Relaxed structures: Ni(111) on LaOBr(001) (matlockite structure)

The metal film is strained to fit the substrate, and the learned potential PET-MAD placed it. DFT then relaxed the substrate's upper half and the film's two nearest planes, with the rest of the film rigid.

The substrate's slab alone (20 Br, 20 La and 20 O atoms), relaxed in r2SCAN+rVV10:
60
Lattice="4.1434 8.2869 0 -8.2869 4.1434 0 0 0 32.1033" pbc="T T F"
Br -6.217 4.141 5.5
Br -2.073 4.141 5.5
Br 2.07 4.141 5.5
Br -2.073 8.285 5.5
Br 2.07 8.285 5.5
La -0.002 2.07 7.087
La -4.145 6.213 7.087
La -0.002 6.213 7.087
La -4.145 10.357 7.087
La -0.002 10.357 7.087
O -2.074 2.07 8.278
O -4.146 4.142 8.278
O -0.002 4.142 8.278
O -6.217 6.213 8.278
O -2.074 6.213 8.278
O 2.07 6.213 8.278
O -4.146 8.285 8.278
O -0.002 8.285 8.278
O 4.141 8.285 8.278
O -2.074 10.357 8.278
La -6.217 4.142 9.472
La -2.074 4.142 9.472
La 2.07 4.142 9.472
La -2.073 8.285 9.472
La 2.07 8.285 9.472
Br -4.143 2.072 10.97
Br 0 2.072 10.97
Br -4.143 6.215 10.97
Br 0 6.215 10.97
Br -4.143 10.359 10.97
Br -6.215 4.143 13.006
Br -2.072 4.143 13.006
Br 2.072 4.143 13.006
Br -2.072 8.287 13.006
Br 2.072 8.287 13.006
La -0.002 2.07 14.503
La -4.145 6.213 14.503
La -0.002 6.213 14.503
La -4.145 10.357 14.503
La -0.002 10.357 14.503
O -2.074 2.07 15.696
O -4.146 4.141 15.696
O -0.003 4.141 15.696
O -6.218 6.213 15.696
O -2.074 6.213 15.696
O 2.069 6.213 15.696
O -4.146 8.285 15.696
O -0.002 8.285 15.696
O 4.141 8.285 15.696
O -2.074 10.357 15.696
La -6.218 4.141 16.887
La -2.074 4.141 16.887
La 2.069 4.141 16.887
La -2.074 8.285 16.887
La 2.069 8.285 16.887
Br -0.002 2.07 18.474
Br -4.146 6.213 18.474
Br -0.002 6.213 18.474
Br -4.146 10.356 18.474
Br -0.002 10.356 18.474

The strained film alone (60 Ni atoms), relaxed in r2SCAN+rVV10:
60
Lattice="4.1434 8.2869 0 -8.2869 4.1434 0 0 0 32.1033" pbc="T T F"
Ni -1.739 1.258 20.838
Ni 0.747 2.087 20.838
Ni -3.672 2.916 20.838
Ni -1.186 3.744 20.838
Ni -5.606 4.573 20.838
Ni 1.3 4.573 20.838
Ni -3.12 5.402 20.838
Ni -0.634 6.23 20.838
Ni -5.054 7.059 20.838
Ni 1.852 7.059 20.838
Ni -2.568 7.888 20.838
Ni -0.082 8.716 20.838
Ni -4.501 9.545 20.838
Ni -2.015 10.374 20.838
Ni -3.949 12.031 20.838
Ni -0.718 2.335 22.76
Ni -5.137 3.164 22.76
Ni -2.651 3.993 22.76
Ni -7.071 4.821 22.76
Ni -0.165 4.821 22.76
Ni 2.321 5.65 22.76
Ni -4.585 5.65 22.76
Ni -2.099 6.479 22.76
Ni -6.518 7.307 22.76
Ni 0.387 7.307 22.76
Ni -4.032 8.136 22.76
Ni 2.873 8.136 22.76
Ni -1.546 8.965 22.76
Ni 0.94 9.793 22.76
Ni -3.48 10.622 22.76
Ni -0.248 0.921 24.693
Ni -2.182 2.579 24.693
Ni -6.601 3.407 24.693
Ni 0.304 3.407 24.693
Ni -4.115 4.236 24.693
Ni -1.629 5.065 24.693
Ni -6.049 5.893 24.693
Ni 0.857 5.893 24.693
Ni -3.563 6.722 24.693
Ni 3.343 6.722 24.693
Ni -1.077 7.551 24.693
Ni -5.496 8.379 24.693
Ni 1.409 8.379 24.693
Ni -3.01 9.208 24.693
Ni -0.524 10.037 24.693
Ni -1.721 1.197 26.694
Ni 0.765 2.026 26.694
Ni -3.655 2.855 26.694
Ni -1.169 3.684 26.694
Ni -5.588 4.512 26.694
Ni 1.317 4.512 26.694
Ni -3.102 5.341 26.694
Ni -0.616 6.17 26.694
Ni -5.036 6.998 26.694
Ni 1.87 6.998 26.694
Ni -2.55 7.827 26.694
Ni -0.064 8.656 26.694
Ni -4.484 9.484 26.694
Ni -1.997 10.313 26.694
Ni -3.931 11.97 26.694
